Relaxed crystal structures

In18RuMoReO36 (P3), relaxed in r2SCAN:
{"group": "P3", "cell": {"a": 9.495, "c": 8.953}, "sites": [["Ru", "1a", 0, 0, -0.0014], ["Re", "1c", "2/3", "1/3", 0.336], ["Mo", "1b", "1/3", "2/3", 0.6664], ["In", "3d", 0.0349, 0.2495, 0.6456], ["In", "3d", 0.9673, 0.7549, 0.3534], ["In", "3d", 0.7072, 0.5923, 0.9808], ["In", "3d", 0.633, 0.0848, 0.6927], ["In", "3d", 0.3637, 0.91, 0.31], ["In", "3d", 0.2942, 0.4088, 0.0185], ["O", "3d", 0.0368, 0.1913, 0.8838], ["O", "3d", 0.9609, 0.8067, 0.1145], ["O", "3d", 0.6753, 0.5013, 0.2195], ["O", "3d", 0.6555, 0.1642, 0.4537], ["O", "3d", 0.3518, 0.8445, 0.5463], ["O", "3d", 0.3212, 0.4927, 0.7836], ["O", "3d", 0.02, 0.2201, 0.394], ["O", "3d", 0.9795, 0.7794, 0.6032], ["O", "3d", 0.6877, 0.5541, 0.7279], ["O", "3d", 0.6441, 0.1174, 0.9398], ["O", "3d", 0.3542, 0.8843, 0.0641], ["O", "3d", 0.3144, 0.4444, 0.2722]]}

In18RuMoReO36 (P3), relaxed in HSEsol:
{"group": "P3", "cell": {"a": 9.403, "c": 8.863}, "sites": [["Ru", "1a", 0, 0, -0.0014], ["Re", "1c", "2/3", "1/3", 0.3357], ["Mo", "1b", "1/3", "2/3", 0.6667], ["In", "3d", 0.0345, 0.2491, 0.6456], ["In", "3d", 0.9679, 0.7556, 0.3535], ["In", "3d", 0.7067, 0.5919, 0.9802], ["In", "3d", 0.6335, 0.0851, 0.6929], ["In", "3d", 0.3632, 0.9095, 0.31], ["In", "3d", 0.2946, 0.4092, 0.019], ["O", "3d", 0.0348, 0.1897, 0.8838], ["O", "3d", 0.9631, 0.8085, 0.1145], ["O", "3d", 0.6749, 0.5009, 0.2194], ["O", "3d", 0.6559, 0.1647, 0.4535], ["O", "3d", 0.3506, 0.8434, 0.5466], ["O", "3d", 0.3218, 0.4934, 0.7837], ["O", "3d", 0.0197, 0.2202, 0.394], ["O", "3d", 0.9796, 0.7793, 0.6031], ["O", "3d", 0.6874, 0.554, 0.7277], ["O", "3d", 0.6444, 0.1173, 0.9398], ["O", "3d", 0.354, 0.8845, 0.0642], ["O", "3d", 0.3147, 0.4445, 0.2723]]}

In17NbMo2TcO36 (P1), relaxed in r2SCAN:
{"group": "P1", "cell": {"a": 9.527, "b": 9.463, "c": 8.921, "alpha": 89.81, "beta": 89.68, "gamma": 119.72}, "sites": [["Tc", "1a", 0.0216, 0.238, 0.6404], ["Nb", "1a", 0.3341, 0.6644, 0.6687], ["Mo", "1a", 0.0031, -0.0027, -0.0047], ["Mo", "1a", 0.664, 0.3326, 0.3361], ["In", "1a", 0.7446, 0.7814, 0.6455], ["In", "1a", 0.2155, 0.9604, 0.6405], ["In", "1a", 0.9635, 0.7513, 0.3584], ["In", "1a", 0.2484, 0.2173, 0.3562], ["In", "1a", 0.7843, 0.0418, 0.3433], ["In", "1a", 0.6978, 0.5761, 0.9774], ["In", "1a", 0.4198, 0.1172, 0.9758], ["In", "1a", 0.8832, 0.2883, 0.9826], ["In", "1a", 0.6303, 0.0834, 0.6867], ["In", "1a", 0.9169, 0.5481, 0.691], ["In", "1a", 0.4455, 0.3691, 0.6912], ["In", "1a", 0.365, 0.9159, 0.3083], ["In", "1a", 0.0802, 0.4513, 0.3184], ["In", "1a", 0.5506, 0.6394, 0.3113], ["In", "1a", 0.3019, 0.419, 0.0269], ["In", "1a", 0.5865, 0.8843, 0.015], ["In", "1a", 0.1166, 0.6914, 0.0214], ["O", "1a", 0.019, 0.1844, 0.8618], ["O", "1a", 0.8244, 0.8401, 0.8836], ["O", "1a", 0.1598, 0.9932, 0.8756], ["O", "1a", 0.9841, 0.8285, 0.1167], ["O", "1a", 0.1684, 0.1621, 0.1178], ["O", "1a", 0.8429, 0.0362, 0.1046], ["O", "1a", 0.6869, 0.5119, 0.2189], ["O", "1a", 0.4908, 0.1751, 0.2154], ["O", "1a", 0.8249, 0.3087, 0.2212], ["O", "1a", 0.6516, 0.1519, 0.4536], ["O", "1a", 0.8437, 0.4924, 0.4527], ["O", "1a", 0.5047, 0.3397, 0.4578], ["O", "1a", 0.3484, 0.8431, 0.5399], ["O", "1a", 0.1497, 0.4828, 0.56], ["O", "1a", 0.499, 0.6401, 0.5458], ["O", "1a", 0.328, 0.4955, 0.7978], ["O", "1a", 0.5281, 0.8361, 0.7788], ["O", "1a", 0.1705, 0.6942, 0.7847], ["O", "1a", 0.0157, 0.2187, 0.4063], ["O", "1a", 0.7842, 0.8118, 0.39], ["O", "1a", 0.1956, 0.9813, 0.3911], ["O", "1a", 0.9764, 0.7813, 0.6051], ["O", "1a", 0.2081, 0.1998, 0.6047], ["O", "1a", 0.8182, 0.0275, 0.614], ["O", "1a", 0.6863, 0.5483, 0.7306], ["O", "1a", 0.4423, 0.1341, 0.7253], ["O", "1a", 0.8658, 0.3079, 0.718], ["O", "1a", 0.6451, 0.1193, 0.9354], ["O", "1a", 0.8835, 0.5245, 0.9417], ["O", "1a", 0.4681, 0.3511, 0.9441], ["O", "1a", 0.349, 0.8837, 0.0583], ["O", "1a", 0.1117, 0.4624, 0.0672], ["O", "1a", 0.5364, 0.6482, 0.0637], ["O", "1a", 0.3138, 0.4496, 0.276], ["O", "1a", 0.5534, 0.8703, 0.2647], ["O", "1a", 0.13, 0.686, 0.2721]]}

In17RuWMo2O36 (P1), relaxed in r2SCAN:
{"group": "P1", "cell": {"a": 9.455, "b": 9.534, "c": 8.902, "alpha": 90.36, "beta": 89.46, "gamma": 119.42}, "sites": [["Ru", "1a", 0.0283, 0.2362, 0.6557], ["W", "1a", 0.3328, 0.6647, 0.6663], ["Mo", "1a", -0.004, -0.01, -0.0005], ["Mo", "1a", 0.6632, 0.3336, 0.3361], ["In", "1a", 0.7491, 0.7809, 0.6449], ["In", "1a", 0.2153, 0.96, 0.6427], ["In", "1a", 0.9659, 0.7518, 0.3549], ["In", "1a", 0.2477, 0.2163, 0.3525], ["In", "1a", 0.7856, 0.0395, 0.3557], ["In", "1a", 0.7048, 0.5867, 0.9789], ["In", "1a", 0.4112, 0.1194, 0.9835], ["In", "1a", 0.8808, 0.292, 0.9845], ["In", "1a", 0.6238, 0.0774, 0.6865], ["In", "1a", 0.9187, 0.5459, 0.6864], ["In", "1a", 0.4514, 0.365, 0.6931], ["In", "1a", 0.3663, 0.9165, 0.3096], ["In", "1a", 0.0802, 0.4514, 0.3162], ["In", "1a", 0.5472, 0.6389, 0.3074], ["In", "1a", 0.2987, 0.4125, 0.0255], ["In", "1a", 0.5839, 0.8823, 0.0152], ["In", "1a", 0.1146, 0.6923, 0.0226], ["O", "1a", 0.0295, 0.1954, 0.8667], ["O", "1a", 0.8034, 0.8355, 0.8857], ["O", "1a", 0.1507, 0.9821, 0.8759], ["O", "1a", 0.9643, 0.8019, 0.1126], ["O", "1a", 0.1924, 0.1627, 0.1154], ["O", "1a", 0.8568, 0.0449, 0.1137], ["O", "1a", 0.6733, 0.5024, 0.2168], ["O", "1a", 0.4938, 0.1716, 0.2168], ["O", "1a", 0.8291, 0.3161, 0.2212], ["O", "1a", 0.6507, 0.1587, 0.4551], ["O", "1a", 0.8407, 0.4946, 0.4514], ["O", "1a", 0.4982, 0.3414, 0.458], ["O", "1a", 0.3578, 0.8513, 0.5467], ["O", "1a", 0.1561, 0.5182, 0.5486], ["O", "1a", 0.4931, 0.6519, 0.544], ["O", "1a", 0.3253, 0.4989, 0.786], ["O", "1a", 0.5055, 0.8292, 0.784], ["O", "1a", 0.1721, 0.6891, 0.7846], ["O", "1a", 0.0183, 0.2236, 0.4159], ["O", "1a", 0.7807, 0.8042, 0.39], ["O", "1a", 0.1964, 0.9828, 0.3959], ["O", "1a", 0.9792, 0.7791, 0.6047], ["O", "1a", 0.2081, 0.1998, 0.6133], ["O", "1a", 0.7948, 0.0128, 0.6055], ["O", "1a", 0.6878, 0.5508, 0.7252], ["O", "1a", 0.4402, 0.1328, 0.7306], ["O", "1a", 0.8719, 0.3069, 0.7131], ["O", "1a", 0.6463, 0.1153, 0.9349], ["O", "1a", 0.8822, 0.5197, 0.9345], ["O", "1a", 0.474, 0.3567, 0.9386], ["O", "1a", 0.3477, 0.8864, 0.0591], ["O", "1a", 0.1131, 0.4647, 0.0641], ["O", "1a", 0.5265, 0.6453, 0.0627], ["O", "1a", 0.3107, 0.4488, 0.2782], ["O", "1a", 0.5586, 0.8742, 0.2646], ["O", "1a", 0.1357, 0.6876, 0.2733]]}

In17RuNbMo2O36 (P1), relaxed in r2SCAN:
{"group": "P1", "cell": {"a": 9.489, "b": 9.535, "c": 8.911, "alpha": 90.38, "beta": 89.5, "gamma": 119.67}, "sites": [["Ru", "1a", 0.0301, 0.2414, 0.6563], ["Nb", "1a", 0.335, 0.6637, 0.6659], ["Mo", "1a", -0.0004, -0.0122, 0.0044], ["Mo", "1a", 0.6644, 0.3326, 0.3372], ["In", "1a", 0.7439, 0.78, 0.6442], ["In", "1a", 0.2162, 0.9567, 0.6464], ["In", "1a", 0.9657, 0.749, 0.3632], ["In", "1a", 0.2483, 0.2166, 0.3562], ["In", "1a", 0.7872, 0.0366, 0.3539], ["In", "1a", 0.6959, 0.5722, 0.9782], ["In", "1a", 0.4189, 0.1179, 0.9791], ["In", "1a", 0.8806, 0.2898, 0.983], ["In", "1a", 0.6209, 0.0719, 0.6839], ["In", "1a", 0.9238, 0.5486, 0.6893], ["In", "1a", 0.4491, 0.3675, 0.691], ["In", "1a", 0.3672, 0.9185, 0.3121], ["In", "1a", 0.0827, 0.4509, 0.3169], ["In", "1a", 0.5504, 0.6368, 0.3077], ["In", "1a", 0.2997, 0.4165, 0.0235], ["In", "1a", 0.5853, 0.8849, 0.0186], ["In", "1a", 0.1204, 0.6904, 0.0216], ["O", "1a", 0.0204, 0.1868, 0.8656], ["O", "1a", 0.8283, 0.847, 0.882], ["O", "1a", 0.1603, 0.9934, 0.8804], ["O", "1a", 0.9821, 0.8237, 0.1203], ["O", "1a", 0.1684, 0.1613, 0.1173], ["O", "1a", 0.8451, 0.0362, 0.1087], ["O", "1a", 0.681, 0.5081, 0.2164], ["O", "1a", 0.4859, 0.1741, 0.2171], ["O", "1a", 0.8264, 0.3173, 0.2192], ["O", "1a", 0.6538, 0.1609, 0.4519], ["O", "1a", 0.8334, 0.4945, 0.4563], ["O", "1a", 0.4966, 0.3401, 0.4568], ["O", "1a", 0.3668, 0.861, 0.5467], ["O", "1a", 0.1431, 0.511, 0.5502], ["O", "1a", 0.4959, 0.6418, 0.5422], ["O", "1a", 0.3189, 0.4887, 0.7896], ["O", "1a", 0.5214, 0.8291, 0.7866], ["O", "1a", 0.1728, 0.7011, 0.786], ["O", "1a", 0.0192, 0.2223, 0.4105], ["O", "1a", 0.7843, 0.8055, 0.3877], ["O", "1a", 0.1948, 0.9818, 0.3965], ["O", "1a", 0.9769, 0.7806, 0.608], ["O", "1a", 0.2046, 0.1986, 0.6132], ["O", "1a", 0.7957, 0.014, 0.602], ["O", "1a", 0.6875, 0.5517, 0.732], ["O", "1a", 0.4434, 0.1363, 0.7278], ["O", "1a", 0.8699, 0.3069, 0.7175], ["O", "1a", 0.6449, 0.1175, 0.9345], ["O", "1a", 0.8849, 0.5249, 0.94], ["O", "1a", 0.4666, 0.3503, 0.9421], ["O", "1a", 0.3501, 0.8861, 0.0622], ["O", "1a", 0.1117, 0.4624, 0.0651], ["O", "1a", 0.5355, 0.6483, 0.0602], ["O", "1a", 0.3129, 0.4477, 0.2732], ["O", "1a", 0.5564, 0.8714, 0.2672], ["O", "1a", 0.1314, 0.6861, 0.2721]]}

In17RuMo2SbO36 (P1), relaxed in r2SCAN:
{"group": "P1", "cell": {"a": 9.528, "b": 9.472, "c": 8.919, "alpha": 89.71, "beta": 90.19, "gamma": 120.52}, "sites": [["Ru", "1a", 0.0461, 0.2608, 0.6573], ["Sb", "1a", 0.3305, 0.6628, 0.6655], ["Mo", "1a", 0.0025, -0.0026, 0.0004], ["Mo", "1a", 0.6644, 0.333, 0.3348], ["In", "1a", 0.7476, 0.789, 0.6499], ["In", "1a", 0.2178, 0.9591, 0.6455], ["In", "1a", 0.9635, 0.752, 0.3614], ["In", "1a", 0.2445, 0.2149, 0.362], ["In", "1a", 0.7903, 0.0452, 0.3534], ["In", "1a", 0.6962, 0.577, 0.9774], ["In", "1a", 0.4213, 0.1179, 0.9731], ["In", "1a", 0.8818, 0.2916, 0.983], ["In", "1a", 0.6382, 0.0864, 0.6873], ["In", "1a", 0.9187, 0.5487, 0.6909], ["In", "1a", 0.4478, 0.3695, 0.6843], ["In", "1a", 0.3681, 0.9164, 0.3085], ["In", "1a", 0.0826, 0.4512, 0.314], ["In", "1a", 0.5492, 0.6369, 0.3117], ["In", "1a", 0.2953, 0.4128, 0.0226], ["In", "1a", 0.5861, 0.8827, 0.0202], ["In", "1a", 0.1175, 0.6956, 0.0227], ["O", "1a", 0.0191, 0.179, 0.8678], ["O", "1a", 0.8213, 0.8396, 0.8878], ["O", "1a", 0.161, 0.9892, 0.8845], ["O", "1a", 0.9815, 0.8291, 0.1232], ["O", "1a", 0.1702, 0.1633, 0.1238], ["O", "1a", 0.8449, 0.0353, 0.1136], ["O", "1a", 0.6862, 0.5145, 0.2167], ["O", "1a", 0.4955, 0.1763, 0.208], ["O", "1a", 0.8304, 0.3131, 0.2221], ["O", "1a", 0.6501, 0.1528, 0.4519], ["O", "1a", 0.8363, 0.4941, 0.4539], ["O", "1a", 0.5012, 0.3361, 0.4514], ["O", "1a", 0.3553, 0.8455, 0.5419], ["O", "1a", 0.1238, 0.4888, 0.5591], ["O", "1a", 0.4877, 0.6233, 0.5514], ["O", "1a", 0.2728, 0.4516, 0.7731], ["O", "1a", 0.5309, 0.8236, 0.7766], ["O", "1a", 0.1769, 0.703, 0.7841], ["O", "1a", 0.0259, 0.2269, 0.4194], ["O", "1a", 0.7812, 0.8096, 0.3985], ["O", "1a", 0.2008, 0.9795, 0.3926], ["O", "1a", 0.9762, 0.7829, 0.6079], ["O", "1a", 0.2108, 0.1911, 0.6081], ["O", "1a", 0.8299, 0.0437, 0.6151], ["O", "1a", 0.6875, 0.5512, 0.7305], ["O", "1a", 0.4497, 0.1352, 0.7259], ["O", "1a", 0.8718, 0.3126, 0.7334], ["O", "1a", 0.6441, 0.113, 0.9362], ["O", "1a", 0.8844, 0.5304, 0.9434], ["O", "1a", 0.4616, 0.3518, 0.9364], ["O", "1a", 0.3528, 0.8834, 0.06], ["O", "1a", 0.1145, 0.4659, 0.0629], ["O", "1a", 0.5282, 0.6434, 0.0588], ["O", "1a", 0.312, 0.4493, 0.2756], ["O", "1a", 0.5557, 0.8687, 0.2697], ["O", "1a", 0.1288, 0.6857, 0.2726]]}

In17PaMo2TcO36 (P1), relaxed in r2SCAN:
{"group": "P1", "cell": {"a": 9.544, "b": 9.539, "c": 8.972, "alpha": 89.97, "beta": 90.15, "gamma": 120.13}, "sites": [["Pa", "1a", 0.0441, 0.2636, 0.6567], ["Tc", "1a", 0.3353, 0.6674, 0.6631], ["Mo", "1a", -0.003, -0.0129, 0.0074], ["Mo", "1a", 0.6669, 0.3347, 0.3382], ["In", "1a", 0.7351, 0.7819, 0.649], ["In", "1a", 0.2172, 0.9515, 0.6505], ["In", "1a", 0.9642, 0.7504, 0.3652], ["In", "1a", 0.2527, 0.2104, 0.348], ["In", "1a", 0.7858, 0.0348, 0.3495], ["In", "1a", 0.6943, 0.5744, 0.9811], ["In", "1a", 0.4192, 0.1192, 0.978], ["In", "1a", 0.8741, 0.2919, 0.9879], ["In", "1a", 0.6141, 0.0662, 0.6807], ["In", "1a", 0.9173, 0.5588, 0.695], ["In", "1a", 0.4534, 0.3716, 0.6846], ["In", "1a", 0.3658, 0.9146, 0.3114], ["In", "1a", 0.088, 0.4517, 0.3062], ["In", "1a", 0.5472, 0.6349, 0.3127], ["In", "1a", 0.2976, 0.4142, 0.0204], ["In", "1a", 0.5815, 0.8809, 0.0178], ["In", "1a", 0.1219, 0.6947, 0.0181], ["O", "1a", 0.0103, 0.1785, 0.8822], ["O", "1a", 0.8291, 0.8414, 0.8844], ["O", "1a", 0.1578, 0.9898, 0.8851], ["O", "1a", 0.9799, 0.8268, 0.1291], ["O", "1a", 0.1734, 0.1619, 0.1165], ["O", "1a", 0.8382, 0.0252, 0.1131], ["O", "1a", 0.6806, 0.5082, 0.2174], ["O", "1a", 0.4877, 0.1722, 0.2159], ["O", "1a", 0.8291, 0.3201, 0.2194], ["O", "1a", 0.6623, 0.162, 0.4507], ["O", "1a", 0.832, 0.4964, 0.4583], ["O", "1a", 0.4994, 0.3342, 0.4536], ["O", "1a", 0.3778, 0.8671, 0.5503], ["O", "1a", 0.1373, 0.5056, 0.5439], ["O", "1a", 0.4912, 0.6224, 0.5508], ["O", "1a", 0.2871, 0.4613, 0.7777], ["O", "1a", 0.5339, 0.8229, 0.7794], ["O", "1a", 0.1715, 0.7056, 0.7776], ["O", "1a", 0.0241, 0.218, 0.3926], ["O", "1a", 0.7796, 0.8049, 0.3935], ["O", "1a", 0.1974, 0.9762, 0.3962], ["O", "1a", 0.9728, 0.788, 0.6076], ["O", "1a", 0.2127, 0.1883, 0.6055], ["O", "1a", 0.8083, 0.0273, 0.6059], ["O", "1a", 0.6883, 0.5532, 0.736], ["O", "1a", 0.4452, 0.1376, 0.7302], ["O", "1a", 0.8599, 0.3175, 0.7296], ["O", "1a", 0.6423, 0.1123, 0.934], ["O", "1a", 0.8855, 0.5324, 0.9465], ["O", "1a", 0.4648, 0.3524, 0.9379], ["O", "1a", 0.3517, 0.885, 0.0595], ["O", "1a", 0.1136, 0.4651, 0.0591], ["O", "1a", 0.5307, 0.6451, 0.0602], ["O", "1a", 0.3138, 0.4452, 0.2713], ["O", "1a", 0.551, 0.8656, 0.269], ["O", "1a", 0.1292, 0.6855, 0.2702]]}

In17Mo2TcSbO36 (P1), relaxed in r2SCAN:
{"group": "P1", "cell": {"a": 9.517, "b": 9.486, "c": 8.912, "alpha": 89.92, "beta": 89.7, "gamma": 119.98}, "sites": [["Sb", "1a", 0.031, 0.2506, 0.6489], ["Tc", "1a", 0.3358, 0.6632, 0.6667], ["Mo", "1a", 0.0016, -0.0096, 0.0024], ["Mo", "1a", 0.6644, 0.3334, 0.3361], ["In", "1a", 0.739, 0.7832, 0.6497], ["In", "1a", 0.2173, 0.9493, 0.6475], ["In", "1a", 0.9627, 0.7514, 0.364], ["In", "1a", 0.2479, 0.2145, 0.3553], ["In", "1a", 0.7852, 0.0397, 0.3446], ["In", "1a", 0.6954, 0.5724, 0.9792], ["In", "1a", 0.4217, 0.1189, 0.9748], ["In", "1a", 0.8801, 0.2863, 0.9841], ["In", "1a", 0.6196, 0.0723, 0.6798], ["In", "1a", 0.9191, 0.5526, 0.6922], ["In", "1a", 0.4474, 0.3754, 0.6867], ["In", "1a", 0.3661, 0.9158, 0.3106], ["In", "1a", 0.0827, 0.4517, 0.3145], ["In", "1a", 0.5475, 0.6374, 0.3125], ["In", "1a", 0.2981, 0.4167, 0.0216], ["In", "1a", 0.5848, 0.8819, 0.0132], ["In", "1a", 0.1203, 0.6909, 0.0186], ["O", "1a", 0.0194, 0.187, 0.8654], ["O", "1a", 0.8267, 0.8418, 0.8863], ["O", "1a", 0.1594, 0.9934, 0.8804], ["O", "1a", 0.9823, 0.827, 0.1239], ["O", "1a", 0.1666, 0.1618, 0.1195], ["O", "1a", 0.8423, 0.0374, 0.1047], ["O", "1a", 0.684, 0.5121, 0.2193], ["O", "1a", 0.4907, 0.1737, 0.2135], ["O", "1a", 0.8263, 0.3144, 0.2191], ["O", "1a", 0.6586, 0.157, 0.4512], ["O", "1a", 0.8368, 0.4945, 0.4555], ["O", "1a", 0.4984, 0.3316, 0.4555], ["O", "1a", 0.3716, 0.8601, 0.546], ["O", "1a", 0.1354, 0.4837, 0.5588], ["O", "1a", 0.4946, 0.622, 0.5509], ["O", "1a", 0.2995, 0.4721, 0.7865], ["O", "1a", 0.538, 0.8277, 0.7733], ["O", "1a", 0.1721, 0.7059, 0.7781], ["O", "1a", 0.0171, 0.2198, 0.4052], ["O", "1a", 0.7811, 0.8108, 0.3924], ["O", "1a", 0.1972, 0.9801, 0.3962], ["O", "1a", 0.973, 0.7852, 0.6073], ["O", "1a", 0.2031, 0.1987, 0.6069], ["O", "1a", 0.8241, 0.0359, 0.6122], ["O", "1a", 0.6892, 0.5502, 0.7345], ["O", "1a", 0.4423, 0.1386, 0.7252], ["O", "1a", 0.8675, 0.3107, 0.7205], ["O", "1a", 0.6433, 0.1148, 0.9296], ["O", "1a", 0.8848, 0.5256, 0.9437], ["O", "1a", 0.4653, 0.3512, 0.9425], ["O", "1a", 0.3506, 0.884, 0.0576], ["O", "1a", 0.112, 0.4638, 0.0658], ["O", "1a", 0.533, 0.646, 0.0609], ["O", "1a", 0.3119, 0.4473, 0.2748], ["O", "1a", 0.5531, 0.8684, 0.2646], ["O", "1a", 0.1301, 0.6867, 0.2742]]}
